Relaxed structures from a DFT study of one Ne atom in hydrogenated amorphous silicon nitride (SiN:H) with 20% H (modelled as Si44N62H26)

They can include metastable forms, forms that only their symmetry keeps from distorting, and reference structures, such as a clean host or a free molecule. Many lattices were held, and may come from another functional. Learned potentials proposed many of the starting structures, and made any amorphous part.

A cell of the film with one added Ne (26 H, 62 N, 1 Ne and 44 Si atoms), relaxed in r2SCAN+rVV10:
133
Lattice="11.0636 -0.2972 -0.3035 -0.2843 11.68 0.162 -0.305 0.1654 11.3436" pbc="T T T"
N 9.342 0.933 0.159
Si 2.92 8.096 0.377
N 4.598 8.73 0.385
N 6.299 4.747 0.594
N 1.025 0.401 0.707
N 1.394 5.24 0.725
N 6.463 0.117 0.806
Si 4.861 1.002 0.913
N 10.385 3.435 0.983
Si 0.958 3.626 0.989
Si 1.73 10.702 1.012
Si 6.76 3.103 1.127
H 9.926 4.329 1.106
H 5.548 5.136 1.17
Si 10.511 8.124 1.224
H 9.157 8.661 1.423
Si 9.584 2.041 1.467
N 3.331 11.519 1.471
H 7.072 9.109 1.668
H 8.983 10.575 1.824
N 2.353 7.456 1.98
N 0.557 9.682 1.995
N 5.496 2.282 2.053
N 1.94 2.716 2.117
N 8.169 2.752 2.126
N 10.637 6.641 2.092
Si 4.937 8.766 2.113
Si 1.149 6.185 2.157
Si 1.193 1.161 2.296
N 6.455 9.419 2.434
H 7.723 5.386 2.506
Si 6.796 11.114 2.469
N 8.459 11.125 2.504
N 10.692 1.228 2.577
H 4.966 7.356 2.586
H 3.76 4.287 3.205
N 3.709 9.501 3.188
Si 3.27 11.201 3.154
N 8.384 5.219 3.27
H 7.834 8.198 3.257
Si 2.41 3.716 3.436
Si 9.506 6.498 3.441
Si 9.822 0.098 3.484
N 1.275 5.052 3.509
N 1.592 11.557 3.487
Si 2.649 8.173 3.576
Si 0.602 10.14 3.638
Si 5.83 1.74 3.697
Si 8.471 3.55 3.706
N 6.748 0.252 3.78
N 4.277 0.756 3.845
N 8.685 7.953 3.773
N 10.291 10.343 4.146
H 3.28 7.154 4.437
N 1.245 8.761 4.445
N 7.209 2.798 4.588
N 10.029 3.461 4.585
N 10.551 6.23 4.769
Si 9.14 9.221 4.813
N 9.222 0.782 4.942
N 2.369 2.752 4.872
Si 0.223 5.009 4.932
Si 3.57 1.533 5.133
Si 7.681 -0.01 5.233
H 6.904 9.417 5.235
H 4.856 3.483 5.28
N 5.021 2.478 5.377
N 7.732 9.985 5.419
Si 9.978 2.144 5.743
Si 0.308 7.914 5.667
N 10.13 8.598 6.061
Si 6.615 2.357 6.165
N 1.26 4.843 6.313
Si 1.836 3.251 6.447
H -0.086 11.541 6.462
N 3.291 0.63 6.551
N 6.857 0.631 6.65
H 2.56 11.395 6.7
H 9.019 2.44 6.838
H 1.82 9.99 6.849
N 0.468 2.287 6.873
N 1.377 7.51 6.897
H 6.802 3.31 7.261
N 3.266 3.183 7.472
Si 10.157 9.568 7.484
N -0.242 11.426 7.464
Si 1.564 5.978 7.565
H 7.862 9.19 7.638
Si 1.697 8.899 7.827
Si 3.527 1.507 7.986
N 3.269 5.985 8.04
Si 0.553 1.14 8.18
N 8.608 9.529 8.239
H 4.722 9.743 8.243
Si 6.319 0.064 8.329
N 5.162 1.391 8.645
Si 3.695 4.432 8.59
N 3.168 8.722 8.646
H 9.516 1.057 8.746
N 0.311 9.182 8.796
N 5.424 10.104 8.893
N 2.126 1.332 9.022
N 10.47 1.097 9.118
Ne 9.036 3.832 9.086
N 0.681 5.755 9.053
H -0.221 6.226 9.086
Si 3.648 7.174 9.23
N 5.277 4.255 9.256
H 3.14 9.431 9.392
N 7.598 0.033 9.53
N 5.288 7.156 9.793
Si 8.221 10.159 9.777
Si 5.335 2.621 9.907
N 2.674 4.212 9.938
H 7.442 5.683 9.906
H 0.142 2.948 10.217
Si 6.014 5.545 10.242
Si 2.379 2.541 10.317
Si 5.532 8.886 10.322
Si 0.035 9.416 10.43
Si 1.702 5.544 10.465
N 9.832 10.353 10.46
N 2.636 6.97 10.613
Si 10.407 0.357 10.703
H 10.573 6.836 10.744
N 7.18 9.137 10.751
N 3.975 2.128 10.933
N 6.724 2.508 10.886
N 10.369 7.811 10.923
Si 7.393 0.904 11.025
N 0.837 2.872 10.965
H 7.677 8.316 11.101
N 1.646 9.676 11.139

A cell of the film with one added Ne (26 H, 62 N, 1 Ne and 44 Si atoms), relaxed in r2SCAN+rVV10:
133
Lattice="11.0636 -0.2972 -0.3035 -0.2843 11.68 0.162 -0.305 0.1654 11.3436" pbc="T T T"
N 9.341 0.931 0.161
Si 2.921 8.094 0.376
N 4.6 8.726 0.385
N 6.304 4.747 0.589
N 1.025 0.401 0.706
N 1.392 5.24 0.724
N 6.463 0.117 0.807
Si 4.86 1.001 0.913
N 10.384 3.434 0.983
Si 0.957 3.625 0.989
Si 1.73 10.701 1.012
Si 6.761 3.103 1.125
H 9.925 4.328 1.106
H 5.555 5.141 1.165
Si 10.511 8.125 1.225
H 9.158 8.663 1.424
Si 9.584 2.04 1.468
N 3.331 11.517 1.471
H 7.073 9.11 1.669
H 8.984 10.578 1.826
N 2.351 7.457 1.978
N 0.558 9.682 1.995
N 5.496 2.282 2.052
N 1.939 2.715 2.116
N 8.168 2.752 2.127
N 10.637 6.641 2.091
Si 4.938 8.764 2.114
Si 1.148 6.184 2.155
Si 1.194 1.161 2.296
N 6.456 9.419 2.435
H 7.725 5.386 2.504
Si 6.796 11.114 2.47
N 8.459 11.126 2.507
N 10.692 1.228 2.578
H 4.967 7.354 2.589
H 3.759 4.288 3.205
N 3.71 9.498 3.19
Si 3.27 11.2 3.154
N 8.384 5.22 3.27
H 7.834 8.199 3.258
Si 2.409 3.716 3.435
Si 9.506 6.498 3.441
Si 9.823 0.1 3.487
N 1.274 5.051 3.508
N 1.592 11.557 3.487
Si 2.647 8.172 3.575
Si 0.603 10.141 3.639
Si 5.83 1.74 3.696
Si 8.47 3.551 3.706
N 6.749 0.253 3.781
N 4.277 0.755 3.844
N 8.686 7.954 3.773
N 10.293 10.344 4.148
H 3.272 7.146 4.431
N 1.245 8.761 4.444
N 7.208 2.799 4.588
N 10.028 3.463 4.585
N 10.552 6.231 4.769
Si 9.142 9.223 4.813
N 9.221 0.784 4.944
N 2.368 2.752 4.871
Si 0.223 5.009 4.931
Si 3.569 1.532 5.132
Si 7.682 -0.009 5.234
H 6.906 9.423 5.223
H 4.853 3.483 5.281
N 5.019 2.477 5.376
N 7.734 9.987 5.417
Si 9.978 2.147 5.745
Si 0.309 7.914 5.667
N 10.131 8.599 6.061
Si 6.612 2.357 6.165
Ne 5.272 7.978 6.218
N 1.26 4.842 6.312
Si 1.835 3.249 6.446
N 3.288 0.628 6.55
H -0.089 11.541 6.467
N 6.857 0.632 6.65
H 2.559 11.393 6.698
H 9.023 2.449 6.844
N 0.468 2.286 6.871
N 1.378 7.509 6.896
H 1.821 9.99 6.851
H 6.799 3.31 7.262
N 3.264 3.18 7.471
Si 10.157 9.566 7.486
N -0.245 11.426 7.468
Si 1.563 5.976 7.565
H 7.861 9.184 7.639
Si 1.698 8.897 7.827
Si 3.524 1.505 7.986
N 3.268 5.982 8.04
Si 0.549 1.142 8.181
N 8.606 9.525 8.239
H 4.721 9.74 8.245
Si 6.318 0.062 8.329
N 5.159 1.387 8.645
Si 3.691 4.429 8.59
N 3.169 8.719 8.648
H 9.511 1.062 8.746
N 0.311 9.178 8.796
N 5.424 10.101 8.893
N 2.123 1.33 9.022
N 10.465 1.107 9.118
N 0.677 5.754 9.052
H -0.218 6.236 9.086
Si 3.65 7.17 9.23
N 5.272 4.25 9.255
H 3.14 9.427 9.394
N 7.597 0.031 9.53
N 5.292 7.152 9.791
Si 8.222 10.158 9.776
Si 5.333 2.617 9.906
N 2.67 4.21 9.937
H 7.447 5.657 9.888
H 0.141 2.954 10.217
Si 6.017 5.537 10.235
Si 2.377 2.539 10.318
Si 5.534 8.883 10.322
Si 0.036 9.417 10.43
Si 1.7 5.543 10.464
N 9.834 10.356 10.454
N 2.636 6.967 10.612
Si 10.407 0.361 10.702
H 10.569 6.838 10.744
N 7.182 9.136 10.752
N 3.974 2.126 10.933
N 6.724 2.506 10.884
N 10.368 7.814 10.924
Si 7.393 0.903 11.025
N 0.835 2.869 10.966
H 7.68 8.315 11.101
N 1.647 9.676 11.139

A cell of the film with one added Ne (26 H, 62 N, 1 Ne and 44 Si atoms), relaxed in r2SCAN+rVV10:
133
Lattice="11.0636 -0.2972 -0.3035 -0.2843 11.68 0.162 -0.305 0.1654 11.3436" pbc="T T T"
N 9.347 0.936 0.142
Si 2.928 8.101 0.356
N 4.607 8.733 0.365
N 6.311 4.753 0.569
N 1.03 0.408 0.686
N 1.401 5.247 0.705
N 6.469 0.124 0.787
Si 4.868 1.009 0.893
N 10.393 3.44 0.962
Si 0.966 3.632 0.968
Si 1.736 10.709 0.991
Si 6.768 3.11 1.105
H 9.932 4.333 1.076
H 5.558 5.144 1.142
Si 10.517 8.13 1.204
Si 9.591 2.047 1.447
H 9.164 8.667 1.403
N 3.336 11.526 1.45
H 7.081 9.116 1.65
H 8.99 10.581 1.809
N 5.503 2.289 2.032
N 2.36 7.463 1.959
N 0.564 9.688 1.975
N 1.947 2.723 2.098
N 8.176 2.759 2.106
Si 1.157 6.191 2.136
N 10.644 6.648 2.072
Si 4.945 8.77 2.094
Si 1.2 1.168 2.276
N 6.463 9.426 2.415
H 7.733 5.392 2.483
Si 6.802 11.121 2.451
N 8.465 11.131 2.488
N 10.699 1.235 2.558
H 4.974 7.361 2.568
Si 3.277 11.207 3.132
H 3.768 4.295 3.188
N 8.392 5.226 3.249
H 7.839 8.204 3.24
N 3.716 9.507 3.167
Si 2.417 3.724 3.417
Si 9.513 6.505 3.421
Si 9.83 0.107 3.467
N 1.282 5.059 3.489
N 1.599 11.563 3.466
Si 2.655 8.18 3.556
Si 0.609 10.147 3.618
Si 5.836 1.748 3.677
Si 8.478 3.558 3.686
N 6.755 0.26 3.761
N 4.283 0.762 3.823
N 8.692 7.96 3.754
N 10.299 10.35 4.128
H 3.285 7.16 4.417
N 1.252 8.767 4.424
N 7.217 2.806 4.568
N 10.035 3.469 4.566
N 10.559 6.237 4.749
Si 9.147 9.228 4.794
N 9.229 0.79 4.925
N 2.375 2.758 4.852
Si 0.231 5.015 4.911
Si 3.576 1.538 5.111
Si 7.688 -0.003 5.214
Ne 5.697 5.799 5.24
H 6.911 9.425 5.214
H 4.859 3.488 5.26
N 5.027 2.483 5.354
N 7.739 9.992 5.4
Si 0.316 7.921 5.647
Si 9.985 2.153 5.725
N 10.138 8.605 6.041
Si 6.62 2.364 6.144
N 1.267 4.849 6.292
Si 1.843 3.256 6.426
H -0.083 11.549 6.449
N 3.296 0.635 6.53
N 6.865 0.639 6.63
H 2.566 11.4 6.679
H 9.031 2.455 6.825
H 1.826 9.996 6.83
N 0.475 2.293 6.853
N 1.384 7.515 6.877
H 6.805 3.319 7.239
N 3.273 3.188 7.45
Si 1.57 5.983 7.544
Si 10.164 9.573 7.466
N -0.238 11.433 7.45
H 7.87 9.191 7.618
Si 1.705 8.903 7.807
Si 3.533 1.512 7.966
N 3.276 5.99 8.018
Si 0.558 1.149 8.163
N 8.614 9.532 8.219
H 4.731 9.746 8.223
Si 6.326 0.069 8.309
N 5.168 1.394 8.624
Si 3.702 4.437 8.568
N 3.177 8.726 8.625
H 9.52 1.077 8.73
N 0.319 9.184 8.776
N 5.433 10.108 8.872
N 2.132 1.339 9.002
N 0.686 5.758 9.032
N 10.474 1.115 9.101
H -0.215 6.229 9.065
N 5.284 4.258 9.232
Si 3.657 7.177 9.209
H 3.149 9.435 9.371
N 7.604 0.037 9.51
N 5.299 7.158 9.771
Si 8.228 10.164 9.755
Si 5.343 2.625 9.885
N 2.685 4.22 9.918
H 7.456 5.667 9.871
H 0.146 2.939 10.202
Si 6.026 5.545 10.215
Si 2.389 2.549 10.296
Si 5.541 8.889 10.301
Si 1.708 5.548 10.444
Si 0.043 9.421 10.41
N 9.841 10.361 10.434
N 2.643 6.975 10.591
Si 10.412 0.363 10.683
H 10.577 6.843 10.724
N 7.189 9.142 10.731
N 3.984 2.135 10.912
N 6.733 2.513 10.864
N 0.849 2.881 10.945
N 10.375 7.818 10.904
Si 7.4 0.909 11.005
H 7.686 8.322 11.082
N 1.653 9.682 11.119

A cell of the film with one added Ne (26 H, 62 N, 1 Ne and 44 Si atoms), relaxed in r2SCAN+rVV10:
133
Lattice="11.0636 -0.2972 -0.3035 -0.2843 11.68 0.162 -0.305 0.1654 11.3436" pbc="T T T"
N 9.338 0.929 0.168
Si 2.919 8.091 0.385
N 4.599 8.724 0.39
N 6.224 4.692 0.583
N 1.023 0.399 0.716
N 1.383 5.24 0.733
N 6.46 0.114 0.811
Si 4.856 0.993 0.921
N 10.382 3.431 1.005
Si 0.953 3.624 1
Si 1.73 10.699 1.018
Si 6.745 3.088 1.134
H 9.91 4.323 1.08
H 5.459 5.066 1.15
Si 10.513 8.131 1.242
Ne 7.425 6.971 1.308
H 9.18 8.705 1.444
Si 9.576 2.037 1.478
N 3.326 11.513 1.481
H 7.057 9.142 1.651
H 8.977 10.584 1.833
N 2.347 7.452 1.987
N 0.572 9.68 2.007
N 5.489 2.265 2.065
N 1.935 2.715 2.126
N 8.16 2.753 2.135
N 10.624 6.64 2.104
Si 4.933 8.77 2.12
Si 1.139 6.183 2.166
Si 1.19 1.16 2.306
N 6.452 9.426 2.436
Si 6.791 11.119 2.479
N 8.454 11.131 2.515
N 10.688 1.225 2.586
H 4.96 7.362 2.598
H 7.601 5.404 2.696
H 3.756 4.286 3.214
N 3.705 9.499 3.198
Si 3.264 11.198 3.165
N 8.365 5.212 3.342
H 7.837 8.217 3.263
Si 2.405 3.715 3.445
Si 9.82 0.097 3.495
N 1.271 5.051 3.518
Si 9.495 6.493 3.46
N 1.588 11.56 3.503
Si 2.646 8.17 3.584
Si 5.823 1.731 3.71
Si 8.468 3.537 3.724
Si 0.604 10.141 3.65
N 6.743 0.247 3.793
N 8.678 7.952 3.785
N 4.273 0.749 3.86
N 10.288 10.339 4.152
H 3.278 7.15 4.444
N 1.245 8.759 4.455
N 7.204 2.786 4.6
N 10.032 3.452 4.592
N 10.552 6.228 4.779
Si 9.139 9.218 4.824
N 2.364 2.75 4.88
Si 0.221 5.005 4.941
N 9.219 0.778 4.955
Si 3.562 1.529 5.143
Si 7.678 -0.014 5.244
H 6.903 9.413 5.242
H 4.849 3.48 5.291
N 5.013 2.474 5.388
N 7.73 9.982 5.427
Si 0.309 7.911 5.675
Si 9.977 2.14 5.755
N 10.132 8.596 6.069
Si 6.606 2.35 6.176
N 1.256 4.839 6.322
Si 1.831 3.246 6.454
H -0.081 11.542 6.478
N 3.28 0.625 6.56
N 6.851 0.626 6.657
H 2.552 11.389 6.708
N 0.465 2.282 6.881
H 9.021 2.445 6.853
N 1.375 7.505 6.906
H 1.819 9.985 6.863
H 6.798 3.303 7.272
N 3.257 3.176 7.479
Si 10.159 9.565 7.492
N -0.239 11.424 7.479
Si 1.559 5.973 7.574
H 7.863 9.194 7.635
Si 1.695 8.892 7.838
Si 3.519 1.501 7.996
N 3.264 5.979 8.048
Si 0.548 1.141 8.193
N 8.607 9.534 8.237
Si 6.312 0.062 8.333
H 4.705 9.749 8.251
Si 3.687 4.424 8.595
N 5.154 1.384 8.651
N 3.165 8.714 8.659
H 9.508 1.077 8.757
N 0.307 9.171 8.806
N 5.415 10.103 8.895
N 2.12 1.329 9.035
N 10.464 1.112 9.127
N 0.675 5.749 9.062
H -0.225 6.224 9.096
N 5.271 4.242 9.246
Si 3.647 7.165 9.239
H 3.131 9.42 9.409
N 7.594 0.038 9.528
N 5.289 7.144 9.8
Si 8.222 10.173 9.769
Si 5.33 2.614 9.913
N 2.673 4.209 9.949
H 7.434 5.644 9.948
H 0.139 2.945 10.227
Si 5.994 5.519 10.25
Si 2.377 2.538 10.329
Si 5.534 8.883 10.319
Si 0.03 9.416 10.438
Si 1.696 5.539 10.474
N 9.833 10.36 10.455
N 2.634 6.963 10.622
Si 10.406 0.361 10.71
N 7.185 9.146 10.735
H 10.569 6.842 10.763
N 3.972 2.12 10.942
N 6.722 2.5 10.89
N 10.356 7.817 10.938
Si 7.391 0.901 11.028
N 0.834 2.872 10.975
H 7.702 8.32 11.033
N 1.643 9.672 11.145
